Relaxed point defects in Pd3Nb (P63/mmc)

Each is one defect in a periodic cell, named by the atoms that it adds and removes. Nearby atoms may have rearranged, and its site needn't be the most stable one. Unless it was free, the lattice is the bulk crystal's, which may come from another functional.

One Nb vacancy (Nb11Pd36), relaxed in PBEsol:
47
Lattice="0 -9.4901 0 -8.2187 4.7451 0 13.6978 -23.7253 -9.227" pbc="T T T"
Pd 9.592 -27.681 -8.074
Pd 8.224 -25.318 -8.075
Nb 10.958 -25.307 -8.078
Pd 4.116 -22.924 -8.075
Pd 6.842 -22.924 -8.072
Pd 9.585 -22.936 -8.074
Pd 5.479 -20.558 -8.074
Nb 8.219 -20.562 -8.069
Pd 10.953 -20.573 -8.072
Pd 4.097 -18.189 -8.075
Pd 6.861 -18.189 -8.072
Nb 5.48 -22.156 -5.788
Pd 8.224 -22.133 -5.757
Pd 1.38 -19.771 -5.763
Pd 4.104 -19.78 -5.763
Pd 6.856 -19.781 -5.757
Nb 2.75 -17.392 -5.788
Pd 5.48 -17.397 -5.768
Nb 8.207 -17.393 -5.788
Pd 1.358 -15.027 -5.757
Pd 4.11 -15.027 -5.768
Pd 6.847 -15.026 -5.768
Pd 2.735 -12.645 -5.763
Pd 2.74 -15.82 -3.46
Pd -1.367 -13.443 -3.46
Pd 4.119 -13.441 -3.471
Nb -2.74 -11.072 -3.506
Pd -0.001 -11.082 -3.471
Nb 2.74 -11.072 -3.46
Pd -1.372 -8.698 -3.46
Pd 4.101 -8.693 -3.471
Pd 1.36 -13.441 -3.45
Pd 1.378 -8.693 -3.45
Pd -2.738 -6.337 -3.45
Nb 0 -6.327 -3.414
Pd -1.377 -10.291 -1.163
Pd 1.375 -10.29 -1.157
Pd -5.474 -7.9 -1.157
Pd -0.001 -7.907 -1.153
Pd -4.12 -5.536 -1.157
Pd -1.368 -5.536 -1.153
Pd 1.369 -5.537 -1.153
Pd -2.745 -3.153 -1.163
Pd -4.098 -0.792 -1.163
Nb -2.728 -7.903 -1.132
Nb -5.49 -3.156 -1.132
Nb -0.001 -3.176 -1.132

One Pd vacancy (Nb12Pd35), relaxed in PBEsol:
47
Lattice="0 -9.4901 0 -8.2187 4.7451 0 13.6978 -23.7253 -9.227" pbc="T T T"
Pd 9.558 -27.625 -8.076
Nb 5.529 -25.299 -8.074
Nb 10.908 -25.299 -8.073
Pd 4.115 -22.922 -8.074
Pd 6.848 -22.944 -8.072
Pd 9.59 -22.944 -8.075
Pd 5.465 -20.566 -8.072
Nb 8.219 -20.559 -8.074
Pd 10.973 -20.566 -8.075
Pd 4.103 -18.177 -8.073
Pd 6.88 -18.134 -8.072
Nb 5.482 -22.143 -5.77
Pd 8.22 -22.14 -5.776
Pd 1.348 -19.801 -5.801
Pd 4.092 -19.775 -5.77
Pd 6.858 -19.779 -5.768
Nb 2.737 -17.398 -5.772
Pd 5.482 -17.387 -5.769
Nb 8.218 -17.379 -5.79
Pd 6.869 -15.057 -5.801
Pd 1.362 -15.033 -5.77
Pd 4.127 -15.03 -5.772
Pd 2.735 -12.641 -5.772
Pd 2.74 -15.819 -3.465
Pd -1.355 -13.434 -3.463
Pd 1.355 -13.437 -3.463
Pd 4.12 -13.44 -3.458
Nb -2.74 -11.067 -3.46
Pd -0.001 -11.074 -3.455
Nb 2.737 -11.07 -3.466
Pd -1.38 -8.695 -3.462
Pd 1.385 -8.692 -3.458
Pd 4.094 -8.689 -3.457
Pd -2.74 -6.336 -3.46
Nb 0.003 -6.325 -3.454
Nb -2.742 -7.907 -1.15
Pd -4.119 -5.544 -1.153
Pd -1.352 -5.54 -1.151
Pd -2.742 -3.152 -1.152
Pd -1.388 -10.285 -1.148
Pd 1.378 -10.287 -1.15
Pd -5.481 -7.905 -1.144
Pd 0.004 -7.896 -1.148
Pd 1.392 -5.566 -1.12
Nb 0.002 -3.163 -1.148
Nb -5.479 -3.144 -1.13
Pd -4.13 -0.822 -1.119
